Relaxed surfaces of PaSc3Ru3 (I4mm)

Miller indices refer to the conventional cell with roughly a = 3.2 Å, c = 23.8 Å. A slab's termination, or an adsorbate's site, needn't be the most stable one. Unless it was free, the lattice is the bulk crystal's, which may come from another functional.

A (001) slab (1 Pa, 3 Ru and 3 Sc atoms), relaxed in RPBE with the first 4 atoms held:
7
Lattice="3.3662 0 0 0 3.3662 0 0 0 25.1538" pbc="T T F"
Sc 0 0 6.498
Ru 1.683 1.683 7.918
Sc 0 0 9.529
Ru 1.683 1.683 11.333
Pa 0 0 12.905
Ru 1.683 1.683 14.687
Sc 0 0 16.19
